Relaxed point defects in K2NbTaO6 (P4mm)

Each is one defect in a periodic cell, named by the atoms that it adds and removes. Nearby atoms may have rearranged, and its site needn't be the most stable one. Unless it was free, the lattice is the bulk crystal's, which may come from another functional.

O in place of one Ta atom (K16Nb8O49Ta7, charge -3), loosely relaxed in r2SCAN:
80
Lattice="-7.9648 -7.9648 0 7.9648 -7.9648 0 0 -7.9648 8.0915" pbc="T T T"
O -2.041 -11.946 1.947
O 5.93 -7.969 1.945
O 1.946 -7.948 1.878
O -0.003 -5.978 1.902
O 3.943 -5.983 1.913
O 1.95 -4.008 1.893
Nb -1.934 -13.941 2.043
O -0.028 -13.937 1.975
O 1.959 -11.922 1.957
O -3.993 -9.966 1.974
O -0.023 -9.96 1.981
Nb 2.056 -9.961 2.045
Nb -5.912 -9.943 2.036
O 3.971 -9.946 1.971
O -6.01 -7.987 1.953
O -2.027 -7.973 1.957
O -3.966 -5.973 1.971
O -2.022 -3.976 1.951
O -0.019 -1.997 1.973
Nb 2.049 -13.934 2.099
Nb -1.937 -9.964 2.084
Nb 6.037 -9.952 2.074
Nb -1.954 -5.971 2.05
Nb 2.026 -5.976 2.123
O 1.977 -13.943 3.883
O -2.045 -13.94 3.971
K -3.972 -11.948 4.046
O -5.988 -10.008 3.971
O -2.002 -9.954 3.998
O 1.981 -9.884 3.968
O 5.967 -9.95 3.995
O -1.929 -5.97 3.967
O 1.977 -5.979 3.974
K -3.966 -15.929 4.052
K 3.927 -15.847 4.133
K 0.099 -12.016 4.139
K -7.951 -11.943 4.052
K 0.01 -7.967 4.059
K 0.114 -15.829 4.18
K 3.904 -12.035 4.15
O -1.94 -19.883 6
O -3.957 -17.871 6.017
O -0.009 -17.923 6.022
O 2.108 -16.099 6.006
O -1.996 -15.931 6.004
O -4.001 -13.918 5.976
O 4.143 -13.921 6.002
O -0.164 -13.825 6.019
O -5.952 -11.972 5.969
O -2.032 -11.921 6.002
O 2.009 -11.78 5.997
O -3.958 -10.004 6.023
O -0.02 -9.92 6.022
O -1.952 -7.979 6.003
O 2.011 -7.907 5.97
O 0.056 -5.953 5.971
Ta -1.993 -17.928 6.112
Ta 1.996 -17.933 6.105
Ta -5.99 -13.952 6.148
Ta -2.005 -13.939 6.111
Ta 5.931 -13.946 6.109
Ta -1.993 -9.962 6.122
Ta 1.99 -9.995 6.102
O 1.533 -14.383 6.888
O 2.07 -13.823 7.949
O -1.943 -21.902 8.049
O 1.973 -17.976 8.042
O -2.003 -17.922 8.027
K 3.943 -15.872 7.995
O -5.987 -13.932 8.017
O -2.057 -13.943 8.038
K 0.055 -11.98 7.993
K 3.952 -11.984 7.982
O -2.001 -9.95 8.035
K 0.013 -19.922 8.073
O -5.984 -17.868 8.05
K -0.041 -15.976 8.072
K -7.949 -15.923 8.07
K -3.988 -15.926 8.073
K -3.985 -11.954 8.076

O in place of one Ta atom (K16Nb8O49Ta7, charge -5), loosely relaxed in r2SCAN:
80
Lattice="-7.9648 -7.9648 0 7.9648 -7.9648 0 0 -7.9648 8.0915" pbc="T T T"
O 1.947 -5.988 0.23
O -0.055 -13.94 1.928
O -2.04 -11.937 1.931
O 1.939 -11.927 1.935
O -3.988 -9.958 1.949
O 3.977 -9.957 1.949
O -6.026 -7.991 1.932
O -2.028 -7.977 1.936
O 5.927 -7.979 1.93
O -3.985 -5.976 1.941
O -2.028 -3.974 1.937
Nb -2.002 -13.938 2.032
Nb 2 -13.947 2.048
Nb -5.911 -9.972 2.036
O -0.027 -9.961 1.953
Nb 2.055 -9.957 2.037
O 1.93 -7.996 2.023
Nb -1.982 -5.972 2.04
O -0.044 -5.975 2.02
O 3.978 -5.977 2.009
O 1.934 -3.959 2.017
O -0.026 -1.992 1.951
Nb -1.932 -9.956 2.055
Nb 6.033 -9.954 2.053
Nb 1.969 -5.986 2.09
O 1.959 -13.941 3.836
O -1.921 -5.975 3.949
K -3.986 -15.917 4.046
O -5.958 -13.936 4.038
O -2.033 -13.94 3.967
K -7.946 -11.952 4.05
K -3.987 -11.964 4.046
O -5.979 -10.003 3.966
O -2.003 -9.957 3.985
O 5.962 -9.956 3.984
O 1.986 -9.906 3.964
K 3.887 -15.854 4.105
K 0.102 -15.828 4.127
K 0.098 -12.054 4.122
K 3.89 -12.027 4.102
K 0.016 -7.964 4.051
O 4.21 -13.939 5.777
O 1.974 -16.123 5.901
O 1.974 -11.748 5.874
O -1.954 -19.884 6.005
O -0.028 -17.955 6.018
O -3.96 -17.883 6.019
O -2.023 -15.952 5.995
O -4.015 -13.94 6
O -0.166 -13.943 5.977
O -5.982 -11.981 5.975
O -2.021 -11.928 5.995
O -3.96 -9.995 6.018
O -0.028 -9.922 6.02
O -1.954 -7.995 6.007
O 1.981 -7.931 5.971
O 0.034 -5.973 5.959
Ta -1.979 -17.923 6.106
Ta 2.006 -17.9 6.089
Ta -5.965 -13.938 6.075
Ta -1.952 -13.941 6.091
Ta 5.968 -13.94 6.079
Ta -1.979 -9.958 6.108
Ta 2.006 -9.976 6.089
O 2.329 -13.899 7.023
K 0.117 -15.833 7.936
K 3.88 -15.818 7.932
K 0.132 -12.059 7.927
K 3.894 -12.046 7.947
O -2.003 -17.917 8.021
O 1.98 -17.932 8.043
O -5.997 -13.939 7.994
O -2.02 -13.94 8.037
O 5.948 -13.939 8.029
O -2.002 -9.963 8.022
O 1.981 -9.953 8.042
K 0.017 -19.933 8.051
K -3.995 -15.914 8.053
K -3.995 -11.966 8.052
K 0.016 -7.947 8.051

O in place of one Ta atom (K16Nb8O49Ta7, charge -2, atomic moments summing to 0.9 μB), loosely relaxed in r2SCAN:
80
Lattice="-7.9648 -7.9648 0 7.9648 -7.9648 0 0 -7.9648 8.0915" pbc="T T T"
K 3.981 -11.943 0.003
K -3.984 -7.975 0.003
O 1.947 -7.928 1.861
O 3.942 -5.974 1.912
O 1.945 -4.023 1.867
Nb -1.922 -13.944 2.039
O -0.029 -13.94 1.957
O -2.037 -11.952 1.963
O 1.964 -11.924 1.968
Nb -5.913 -9.951 2.039
O -3.991 -9.98 1.968
O -0.023 -9.954 1.976
Nb 2.051 -9.964 2.039
O 3.973 -9.937 1.971
O -6 -7.993 1.965
O -2.027 -7.971 1.961
O 5.926 -7.963 1.964
O -3.966 -5.975 1.959
O -0.009 -5.977 1.991
O -2.025 -3.98 1.962
O -0.024 -1.993 1.978
Nb 2.052 -13.94 2.1
Nb -1.941 -9.966 2.081
Nb 6.023 -9.957 2.083
Nb -1.951 -5.979 2.076
Nb 2.024 -5.975 2.154
O 1.954 -13.943 3.881
K -3.949 -15.937 4.04
O -1.952 -13.94 4.024
K -3.949 -11.945 4.039
O -5.977 -10.051 3.958
O -1.997 -9.965 4.003
O 5.968 -9.951 4.004
O 1.987 -9.863 3.957
O -1.972 -5.976 3.993
O 2.034 -5.978 3.986
K 0.003 -19.912 4.054
K 0.105 -15.887 4.121
K 3.899 -15.855 4.149
K 0.105 -11.994 4.119
K 3.899 -12.029 4.149
K 0.003 -7.971 4.054
O -0.008 -17.998 6.022
O -3.935 -17.834 6.021
O 2.014 -16.148 5.974
O -5.915 -15.856 5.953
O -1.892 -15.901 6.01
O -3.934 -13.942 6.03
O -5.914 -12.027 5.951
O -1.896 -11.979 6.01
O 5.991 -11.93 6.016
O 2.016 -11.738 5.971
O -3.936 -10.046 6.021
O -0.008 -9.887 6.021
O -1.972 -7.987 6.014
O 0.039 -5.975 5.983
Ta -1.976 -17.94 6.12
Ta 2.003 -17.937 6.102
Ta -2.096 -13.941 6.117
O 4.113 -13.943 6.05
Ta 5.893 -13.941 6.119
Ta 2.003 -9.951 6.102
Ta -1.977 -9.942 6.119
Ta -6.061 -13.943 6.16
O 0.131 -13.921 6.165
O 1.483 -13.963 6.52
O 1.702 -13.913 7.852
O 1.983 -17.992 8.044
O -5.983 -17.859 8.044
O -1.999 -17.919 8.031
K 3.89 -15.865 7.982
O -5.987 -13.941 8.02
O -1.995 -13.94 8.027
K 3.889 -12.018 7.981
O -2.002 -9.96 8.03
O -1.954 -21.906 8.063
K 0.006 -19.918 8.086
K 0.011 -15.976 8.051
K 0.001 -11.894 8.056
K 0.006 -7.964 8.085

O in place of one Ta atom (K16Nb8O49Ta7, charge -4, atomic moments summing to 0.9 μB), loosely relaxed in r2SCAN:
80
Lattice="-7.9648 -7.9648 0 7.9648 -7.9648 0 0 -7.9648 8.0915" pbc="T T T"
O 1.67 -6.094 0.082
O -2.041 -11.945 1.935
O 1.95 -11.934 1.944
O -6.013 -7.993 1.939
O -2.024 -7.979 1.936
O 5.912 -7.971 1.924
O 3.939 -5.969 1.886
O -2.018 -3.974 1.932
O 1.954 -3.99 1.92
Nb -1.951 -13.939 2.029
O -0.042 -13.945 1.951
Nb -5.914 -9.974 2.031
O -3.991 -9.962 1.959
O -0.023 -9.962 1.961
Nb 2.055 -9.983 2.033
O 3.974 -9.96 1.953
O 1.958 -7.968 1.966
O -3.97 -5.976 1.956
Nb -1.95 -5.971 2.038
O -0.009 -5.977 1.993
O -0.023 -1.989 1.955
Nb 2.044 -13.961 2.08
Nb -1.933 -9.955 2.063
Nb 6.03 -9.954 2.054
Nb 2.023 -6 2.132
O -2.07 -13.943 3.946
O 1.965 -13.942 3.862
O -1.91 -5.974 3.944
K -3.973 -15.931 4.048
O -5.954 -13.914 4.005
K -7.945 -11.949 4.047
O -5.985 -10.015 3.961
O -2.004 -9.957 3.984
O 5.961 -9.957 3.979
O 1.981 -9.901 3.957
K 3.903 -15.867 4.116
K 0.107 -15.837 4.144
K -3.974 -11.952 4.053
K 0.097 -12.045 4.134
K 3.901 -12.036 4.126
K 0.016 -7.969 4.05
O 4.202 -13.977 5.821
O 1.971 -11.758 5.925
O 0.047 -5.977 5.94
O -0.027 -17.958 6.006
O 1.982 -16.099 5.975
O -2.027 -15.954 5.985
O -4.021 -13.944 5.979
O -0.168 -13.944 5.97
O -5.977 -11.986 5.976
O -2.026 -11.928 5.99
O 6.009 -11.926 5.991
O -3.965 -9.988 6.011
O -0.027 -9.923 6.014
O 4 -9.922 6.006
O -1.938 -7.994 6.002
O 1.985 -7.923 5.955
Ta -1.983 -17.922 6.096
Ta 2.003 -17.886 6.092
Ta -5.962 -13.933 6.129
Ta -1.951 -13.937 6.097
Ta 5.971 -13.937 6.088
Ta -1.981 -9.953 6.107
Ta 2.003 -9.972 6.089
O 2.344 -13.714 7.07
K 3.891 -15.834 7.945
O 1.976 -17.961 8.045
O -2.006 -17.927 8.015
K 0.011 -15.936 7.969
O -6.001 -13.941 8.015
O -2.031 -13.942 8.038
O 5.988 -13.935 8.027
K 0.065 -12.005 7.96
K 3.968 -11.963 7.999
O -2.007 -9.959 8.022
O 1.982 -9.917 8.038
K 0.02 -19.924 8.052
K -3.983 -15.919 8.054
K -3.984 -11.962 8.053
K 0.02 -7.957 8.053

O in place of one Nb atom (K16Nb7O49Ta8, charge -1), loosely relaxed in r2SCAN:
80
Lattice="-7.9648 -7.9648 0 7.9648 -7.9648 0 0 -7.9648 8.0915" pbc="T T T"
K 3.903 -11.994 0.029
K -4.063 -7.917 0.03
K 0.097 -15.862 0.057
K 0.098 -12.013 0.058
O 5.814 -11.995 1.944
O -2.151 -7.918 1.944
O 1.951 -7.924 1.946
O -0.034 -5.978 1.949
O 3.97 -5.977 1.928
O 1.95 -4.038 1.945
O -0.071 -13.934 1.985
O -2.009 -11.924 1.956
O 1.984 -11.808 1.999
O -3.991 -10.012 1.965
Nb 2.002 -9.973 2.022
Nb -5.963 -9.929 2.023
O -0.049 -9.865 1.96
O 3.975 -9.899 1.962
O -5.995 -8.108 1.988
O 5.96 -7.99 1.955
O -0.051 -2.092 1.964
Nb -1.847 -13.941 2.065
Nb -1.987 -9.972 2.065
Nb 5.979 -9.944 2.065
Nb -1.851 -5.975 2.053
Nb 2.116 -5.971 2.113
O 3.691 -13.946 2.18
O 2.41 -13.911 2.446
O 2.141 -13.939 3.741
K 0.06 -15.899 3.974
O -2.009 -13.939 4.023
K 0.06 -11.976 3.974
K -7.946 -11.937 4.04
K -3.966 -11.938 4.03
K 3.992 -11.909 4.037
O -5.992 -9.998 4.017
O 5.959 -9.969 3.997
O -2.005 -9.945 3.996
O 1.974 -9.914 4.015
K -3.974 -8.002 4.037
K 0.018 -7.977 4.04
K 3.999 -7.975 4.03
O -2.013 -5.972 3.981
O 1.974 -5.978 3.984
O 1.989 -15.889 5.92
O 1.99 -11.989 5.922
O -0.009 -17.909 6.014
O -1.988 -15.93 5.997
O -3.966 -13.938 5.976
O 0.021 -13.937 5.976
O 3.963 -13.938 6.005
O -5.977 -11.927 5.99
O -1.989 -11.947 5.997
O 5.968 -11.945 6.002
O -0.009 -9.97 6.013
O 3.979 -9.961 6.017
O -3.985 -9.949 6.015
O -1.996 -7.967 6.001
O 1.986 -7.986 5.992
O -0.022 -5.972 5.978
Ta -1.965 -17.919 6.113
Ta 2.013 -17.939 6.05
Ta -5.963 -13.94 6.127
Ta -2.001 -13.939 6.072
Ta 5.999 -13.939 6.104
Ta -1.964 -9.958 6.113
Ta 2.012 -9.94 6.052
Ta 2.007 -13.94 6.211
O -5.955 -13.938 7.911
O -2.007 -17.909 8.013
O 1.972 -17.866 7.987
O -2.044 -13.938 8.022
O 1.959 -13.943 8.025
O 5.96 -13.939 7.999
O -2.004 -9.969 8.013
O 1.972 -10.017 7.985
K -3.958 -19.899 8.087
K -0.006 -15.948 8.067
K 4.008 -15.945 8.086
K -0.006 -11.932 8.068

O in place of one Nb atom (K16Nb7O49Ta8, charge -3), loosely relaxed in r2SCAN:
80
Lattice="-7.9648 -7.9648 0 7.9648 -7.9648 0 0 -7.9648 8.0915" pbc="T T T"
K 3.91 -12.015 0.022
K 0.074 -15.803 0.084
K 0.084 -12.05 0.059
K -4.055 -7.843 0.073
O -3.742 -5.826 1.808
O -0.184 -13.848 1.906
O 0.075 -5.851 1.866
O 3.924 -5.877 1.886
O 0.006 -17.829 1.99
O -2.1 -11.886 1.952
O 1.992 -11.86 2.043
O -5.952 -11.838 1.998
Nb 1.997 -10.085 1.956
Nb -5.971 -9.959 1.986
O -0.026 -9.945 1.982
O 3.996 -9.941 1.979
O -4.002 -9.805 1.994
O -1.913 -7.96 1.955
O 5.903 -7.964 1.951
O 1.983 -7.929 1.982
O -1.883 -3.916 1.962
Nb -1.951 -13.969 2.062
Nb -1.978 -9.978 2.076
Nb 5.969 -9.982 2.08
Nb -1.983 -6.003 2.054
Nb 2.004 -6.042 2.069
O 1.799 -15.846 2.272
O 2.354 -14.604 2.78
K 3.894 -12.07 3.916
K 0.063 -12.044 3.928
K -0.093 -15.951 4.047
O 1.729 -14.147 4.04
O -2.044 -13.933 4.02
K -3.992 -11.951 4.021
O -1.997 -9.952 4.016
O 5.95 -9.957 4.02
O 1.987 -9.935 4.047
K 0.014 -7.971 4.02
K 3.971 -7.97 4.016
O -1.958 -5.972 4.012
O 1.978 -5.941 3.97
K 0.013 -3.985 4.022
O 1.99 -17.93 4.065
K -3.924 -8.006 4.069
O 3.953 -13.95 5.931
O -0.022 -17.929 6.041
Ta 1.999 -17.929 6.023
O -2.014 -15.94 6.009
O -3.971 -13.934 5.993
O -0.002 -13.941 5.998
O 1.982 -11.957 5.993
O -5.989 -11.937 6.006
O -1.989 -11.938 6
O 5.94 -11.941 5.998
O -3.98 -9.964 6.043
O -0.003 -9.961 6.036
O 3.969 -9.963 6.039
Ta 2.001 -9.936 5.996
O -2 -7.972 6.005
O 1.981 -7.981 5.964
O -0.029 -5.97 5.99
Ta -1.996 -17.926 6.124
O 1.986 -15.956 6.086
Ta 1.997 -13.956 6.104
Ta -5.955 -13.933 6.116
Ta -1.982 -13.935 6.085
Ta 5.993 -13.935 6.078
Ta -1.972 -9.961 6.125
O -5.983 -13.969 7.899
O -2.018 -17.913 8.027
O 1.98 -17.933 8.033
O -1.915 -13.938 7.97
O 2.001 -13.926 7.98
O 5.898 -13.932 7.969
O -1.988 -9.948 8.024
O -5.98 -17.841 8.057
K 0.012 -15.934 8.085
K 3.978 -15.933 8.087
K 0.022 -11.932 8.068
K 3.967 -11.937 8.07

O in place of one Nb atom (K16Nb7O49Ta8, charge -5), loosely relaxed in r2SCAN:
80
Lattice="-7.9648 -7.9648 0 7.9648 -7.9648 0 0 -7.9648 8.0915" pbc="T T T"
K 3.88 -12.026 0.043
K 0.01 -7.968 0.012
K 3.981 -7.957 0.007
K -4.085 -7.886 0.044
K 0.01 -3.981 0.012
K 3.98 -3.992 0.007
K 0.087 -15.832 0.052
K 0.086 -12.047 0.051
O -3.78 -5.971 1.73
O 1.929 -11.774 1.832
O -6.031 -8.136 1.838
O -0.149 -13.941 1.893
O 1.965 -7.945 1.929
O 0.026 -5.974 1.908
O 3.961 -5.972 1.935
O 1.963 -4.004 1.93
O -2.026 -11.925 1.95
O -3.96 -9.981 1.973
O -0.03 -9.92 1.98
O 4.004 -9.934 1.974
O -1.966 -7.993 1.961
O 5.934 -7.988 1.951
Nb -2.025 -5.975 2.041
Nb 1.998 -5.974 2.038
O -1.963 -3.954 1.962
O -0.029 -2.024 1.98
Nb -1.92 -13.939 2.059
Nb -1.951 -9.954 2.068
Nb 2.037 -10.011 2.051
Nb 6.014 -9.958 2.068
Nb -5.927 -9.902 2.052
O 2.335 -13.929 2.974
K 0.124 -15.826 3.902
K 3.874 -15.811 3.916
K 0.127 -12.055 3.9
K 3.877 -12.063 3.919
O 1.985 -17.91 4.032
O -1.99 -13.938 4.023
O 5.936 -13.939 4.016
K -3.992 -11.961 4.004
O -2.002 -9.961 4.009
O 1.985 -9.969 4.032
O 5.963 -9.952 4.01
K 3.973 -7.952 4.005
K 0.016 -7.949 4.001
O 1.984 -5.974 3.975
K 0.016 -3.999 4.002
O 1.913 -13.942 4.296
O -0.015 -17.922 6.003
O -1.998 -15.938 5.986
O -3.972 -13.938 5.974
O -5.984 -11.928 5.967
O -1.997 -11.94 5.986
O 5.957 -11.938 5.986
O -3.98 -9.956 6.003
O -0.015 -9.956 6.003
O 3.984 -9.957 6.002
O -2.007 -7.975 5.985
O 1.98 -7.986 5.966
O -0.036 -5.973 5.957
Ta -1.978 -17.921 6.093
Ta 2.007 -17.915 6.082
O 1.977 -15.95 6.083
Ta -5.974 -13.94 6.082
Ta -1.987 -13.939 6.087
O -0.027 -13.939 6.09
Ta 1.969 -13.941 6.144
O 3.983 -13.939 6.055
Ta 5.959 -13.94 6.073
O 1.977 -11.929 6.081
Ta -1.978 -9.957 6.092
Ta 2.007 -9.965 6.082
O -5.997 -13.939 7.867
O -2 -17.92 8.004
O 1.987 -17.891 7.986
O -1.944 -13.939 7.973
O 5.944 -13.939 7.978
O -2 -9.957 8.003
O 1.987 -9.985 7.987
O 2.012 -13.938 8.057

O in place of one Nb atom (K16Nb7O49Ta8, charge -2, atomic moments summing to 0.9 μB), loosely relaxed in r2SCAN:
80
Lattice="-7.9648 -7.9648 0 7.9648 -7.9648 0 0 -7.9648 8.0915" pbc="T T T"
K 0.093 -15.867 0.056
K 0.094 -12.011 0.056
K 3.889 -12.005 0.059
K -4.076 -7.908 0.06
O 5.818 -11.989 1.947
O 1.918 -11.748 1.921
O -6.053 -8.165 1.92
O -2.14 -7.924 1.947
O 1.902 -7.886 1.891
O 3.969 -5.973 1.928
O 1.904 -4.061 1.891
O -0.083 -13.937 1.984
O -1.999 -11.923 1.957
O -3.986 -10.027 1.965
Nb 2.027 -9.961 2.048
Nb -5.938 -9.949 2.049
O 3.978 -9.881 1.962
O -0.062 -9.844 1.965
O 5.967 -7.99 1.957
O -0.06 -5.971 1.956
O -0.063 -2.107 1.968
Nb -1.856 -13.94 2.065
Nb -1.968 -9.965 2.064
Nb 5.996 -9.95 2.064
Nb -1.875 -5.974 2.064
Nb 2.119 -5.972 2.104
O 3.763 -13.956 2.212
O 2.433 -13.93 2.506
O 2.155 -13.952 3.852
K 0.09 -15.887 3.957
O -2.007 -13.938 4.026
K 0.091 -11.991 3.956
K -7.94 -11.944 4.038
K -3.966 -11.946 4.026
K 3.975 -11.921 4.02
O -5.989 -10.009 4.019
O 5.957 -9.968 4
O -2.006 -9.945 4
O 1.976 -9.902 4.018
K -3.986 -7.996 4.022
K 0.024 -7.968 4.037
K 3.999 -7.965 4.025
O -1.994 -5.973 3.996
O 1.974 -5.973 3.981
O 1.991 -15.899 5.928
O 1.992 -11.979 5.926
O -0.01 -17.909 6.009
O -1.988 -15.929 5.997
O -3.964 -13.938 5.973
O 0.015 -13.938 5.978
O 3.979 -13.938 6.019
O -5.977 -11.928 5.997
O -1.988 -11.948 5.997
O 5.969 -11.945 6.001
O -3.981 -9.952 6.011
O -0.01 -9.969 6.008
O 3.983 -9.958 6.011
O -1.994 -7.967 6.001
O 1.987 -7.985 5.996
O -0.018 -5.973 5.989
Ta -1.967 -17.917 6.109
Ta 2.013 -17.931 6.071
Ta -5.958 -13.939 6.127
Ta -1.997 -13.939 6.075
Ta 5.999 -13.939 6.104
Ta -1.966 -9.961 6.108
Ta 2.013 -9.947 6.071
Ta 2.018 -13.939 6.17
O -5.955 -13.939 7.912
O -2.008 -17.908 8.011
O 1.974 -17.849 7.974
O -2.052 -13.938 8.022
O 1.966 -13.938 7.989
O 5.968 -13.939 8.002
O -2.007 -9.97 8.011
O 1.974 -10.028 7.974
K -3.963 -19.907 8.09
K -0.005 -15.933 8.068
K 4.002 -15.934 8.089
K -0.005 -11.945 8.067

O in place of one Nb atom (K16Nb7O49Ta8, charge -4, atomic moments summing to 0.9 μB), loosely relaxed in r2SCAN:
80
Lattice="-7.9648 -7.9648 0 7.9648 -7.9648 0 0 -7.9648 8.0915" pbc="T T T"
K -3.976 -11.948 0.015
K 0.014 -7.967 0.009
K 3.988 -7.962 0.008
K -4.066 -7.897 0.048
K 0.014 -3.981 0.007
K 0.102 -15.835 0.067
K 0.099 -12.042 0.065
K 3.897 -12.037 0.064
O -3.789 -6.025 1.791
O -0.146 -13.95 1.909
O -2.028 -11.929 1.94
O 1.969 -11.794 1.899
O -6.003 -8.109 1.93
O 5.941 -7.991 1.933
O 1.976 -7.939 1.908
O 0.031 -5.986 1.889
O 3.947 -5.988 1.927
O -1.97 -3.959 1.945
O 1.977 -4.017 1.931
O -3.965 -9.978 1.965
Nb 2.023 -10.005 2.046
Nb -5.943 -9.894 2.049
O -0.027 -9.941 1.972
O 4.003 -9.931 1.961
Nb 5.998 -9.942 2.049
O -1.951 -7.998 1.956
Nb -2.02 -5.954 2.049
O -0.028 -2.028 1.961
Nb -1.923 -13.921 2.06
Nb -1.964 -9.938 2.066
Nb 2.002 -5.971 2.081
O 2.404 -13.701 3.145
K -0.029 -15.979 3.947
K 3.9 -15.84 3.919
K 0.062 -11.995 3.933
O -1.998 -13.943 4.022
K -3.985 -11.957 3.998
K 4.016 -11.909 3.988
O -5.985 -9.968 4.029
O -2.006 -9.959 4.006
O 5.963 -9.957 4
O 1.986 -9.936 4.023
K 0.02 -7.954 3.997
K 3.981 -7.951 3.998
O -1.993 -5.969 4.013
O 1.966 -5.985 3.991
K 0.022 -3.99 4
O 1.582 -14.111 4.145
O 3.947 -13.935 5.934
O -0.014 -17.924 6.01
O -2.003 -15.942 5.99
O 1.993 -15.929 6.028
O -3.966 -13.94 5.983
O 1.987 -11.964 5.957
O -5.983 -11.931 5.973
O -1.993 -11.941 5.981
O 5.956 -11.943 5.989
O -3.981 -9.959 6.003
O -0.012 -9.96 6
O 3.981 -9.961 6.009
O -2.016 -7.971 5.978
O 1.983 -7.99 5.977
O -0.031 -5.979 5.981
Ta -1.967 -17.923 6.104
Ta 2.018 -17.922 6.074
Ta -5.937 -13.934 6.101
Ta -1.962 -13.941 6.084
O -0.003 -13.947 6.067
Ta 6.006 -13.944 6.067
Ta -1.972 -9.961 6.09
Ta 2.012 -9.946 6.067
Ta 2.017 -13.932 6.172
O -5.992 -13.944 7.883
O -2 -17.922 8.004
O 1.984 -17.897 7.98
O -1.946 -13.935 7.969
O 2.007 -13.921 8.024
O 5.912 -13.941 7.961
O -2 -9.957 7.996
O 1.98 -10.002 7.976

K in place of one O atom (K17Nb8O47Ta8, charge +3), loosely relaxed in r2SCAN:
80
Lattice="-7.9648 -7.9648 0 7.9648 -7.9648 0 0 -7.9648 8.0915" pbc="T T T"
Nb 2.09 -13.939 1.845
O -3.977 -5.973 1.831
O 1.986 -11.937 1.943
O -5.979 -7.977 1.944
O -2.03 -7.972 1.941
O 1.916 -7.859 1.859
O 3.939 -5.973 1.886
O 1.916 -4.088 1.86
O -2.03 -3.976 1.942
O 0.005 -13.938 2.025
O -2.037 -11.959 1.969
O -4.026 -10.005 1.983
O -0.031 -9.975 1.984
O 3.939 -9.907 1.983
O 7.934 -9.937 1.983
O 5.928 -7.954 1.969
Nb -1.903 -13.94 2.084
Nb -5.94 -9.952 2.065
Nb -1.971 -9.981 2.075
Nb 2.024 -9.962 2.065
Nb 5.993 -9.934 2.075
Nb -1.899 -5.976 2.096
O 0.03 -5.974 2.199
Nb 2.128 -5.974 2.391
O 2.137 -13.938 3.845
K -0.023 -15.979 4.009
O -2.069 -13.938 3.998
O 5.894 -13.939 3.993
K -0.022 -11.899 4.009
K 4.044 -11.899 3.98
O -6.001 -9.965 3.997
O -2.02 -9.958 3.996
O 5.944 -9.955 3.997
O 1.964 -9.949 3.997
K -3.921 -8.015 3.979
K -0.015 -19.872 4.069
K -3.919 -15.974 4.094
K -3.92 -11.904 4.094
K -0.016 -8.007 4.069
O -5.807 -13.939 4.187
Ta 2.095 -13.939 5.625
O 0.03 -13.938 5.811
O -0.019 -17.929 6.011
O 3.945 -17.878 5.994
O -2.002 -15.94 6.024
O 5.956 -11.964 5.977
O -2.003 -11.937 6.024
O 3.945 -9.999 5.994
O -0.019 -9.949 6.011
O -2.009 -7.949 5.977
O 0.02 -5.973 5.975
Ta -2.004 -17.952 6.087
Ta 1.995 -17.934 6.118
O 1.945 -15.825 6.127
Ta -1.919 -13.939 6.102
O 3.947 -13.939 6.057
Ta 6.044 -13.939 6.12
O 1.945 -12.052 6.128
O -5.967 -11.943 6.069
Ta -2.004 -9.926 6.087
Ta 1.995 -9.945 6.119
O 1.997 -7.97 6.068
Ta -5.91 -13.94 6.16
O -3.967 -13.939 6.175
O 1.876 -21.904 8.044
O -2.057 -17.985 8.005
O 1.969 -17.906 8.021
O 5.908 -17.857 8.005
O -1.713 -13.938 8.01
O 6 -13.939 8.012
O 1.969 -9.972 8.021
K -3.95 -19.91 8.075
K -0.026 -19.899 8.083
K -0.167 -16.286 8.082
K -3.924 -15.986 8.071
K 4.015 -15.934 8.075
K 7.939 -15.944 8.083
K 1.022 -13.938 8.058
K -3.924 -11.892 8.071
K -0.168 -11.592 8.081

Ta in place of one O atom (K16Nb8O47Ta9, charge +3), loosely relaxed in r2SCAN:
80
Lattice="-7.9648 -7.9648 0 7.9648 -7.9648 0 0 -7.9648 8.0915" pbc="T T T"
Ta -5.467 -7.964 0.565
O -4.289 -9.333 1.691
O -4.288 -6.597 1.69
O 2.065 -11.915 1.935
O -1.879 -7.966 1.908
O 2.062 -4.016 1.935
O -0.053 -13.963 2.027
O 5.781 -11.981 1.955
O -2.186 -11.913 1.955
O -0.031 -10.057 2.033
Nb -1.905 -9.955 2.042
Nb 2.036 -9.922 2.03
O 3.94 -9.901 1.995
O 7.911 -9.929 2.025
O 1.877 -7.965 2.007
O 5.911 -7.964 1.98
Nb -1.906 -5.98 2.041
Nb 2.034 -6.009 2.029
O 3.939 -6.028 1.995
O -0.032 -5.875 2.031
Nb -2.019 -13.931 2.059
Nb 5.946 -9.969 2.058
Nb 1.885 -13.817 2.198
Nb -6.078 -10.079 2.197
O -2.109 -9.935 3.945
O -2.11 -5.995 3.944
K 0.003 -15.93 4.04
O -2.016 -13.89 3.982
O 5.951 -10.005 3.982
O 2.012 -17.902 4.086
K -3.949 -15.931 4.08
K 3.992 -15.93 4.074
O 2.013 -13.957 4.087
K -3.977 -11.957 4.078
K -0.005 -11.897 4.071
K 3.988 -11.937 4.078
O 1.988 -9.888 4.074
K -0.018 -7.966 4.06
O 1.988 -6.043 4.074
K -0.004 -4.035 4.071
O -1.829 -15.929 5.863
O 5.987 -11.968 5.946
O -1.978 -11.927 5.947
Ta -1.907 -17.977 6.037
O 0.035 -17.978 5.991
Ta -5.934 -13.909 6.038
Ta -1.907 -13.883 6.037
O 0.035 -13.88 5.99
Ta 2.03 -9.987 6.039
O -0.02 -9.91 5.992
O -2.043 -7.965 5.997
O -0.02 -6.018 5.992
O -3.96 -17.906 6.058
Ta 2.029 -17.904 6.15
O 1.986 -15.93 6.075
O -3.96 -13.954 6.059
Ta 2.029 -13.958 6.15
O 3.969 -13.913 6.054
Ta 5.988 -13.945 6.102
O -5.966 -11.98 6.1
O 1.998 -11.915 6.1
O -3.996 -9.98 6.054
Ta -1.977 -9.951 6.101
O -5.873 -15.929 6.423
K -3.154 -15.932 7.785
O -1.902 -18.006 7.988
O -1.903 -13.855 7.987
O 5.943 -13.911 8.018
O -2.021 -9.984 8.018
K 0.01 -19.951 8.078
K -3.986 -19.862 8.063
O 1.96 -17.895 8.077
K 0.055 -15.931 8.051
K 3.991 -15.93 8.079
K 7.664 -15.93 8.051
O -6.105 -14.048 8.065
O 1.96 -13.966 8.077
K -3.985 -11.999 8.063
K 0.011 -11.909 8.077
O 1.861 -9.846 8.065
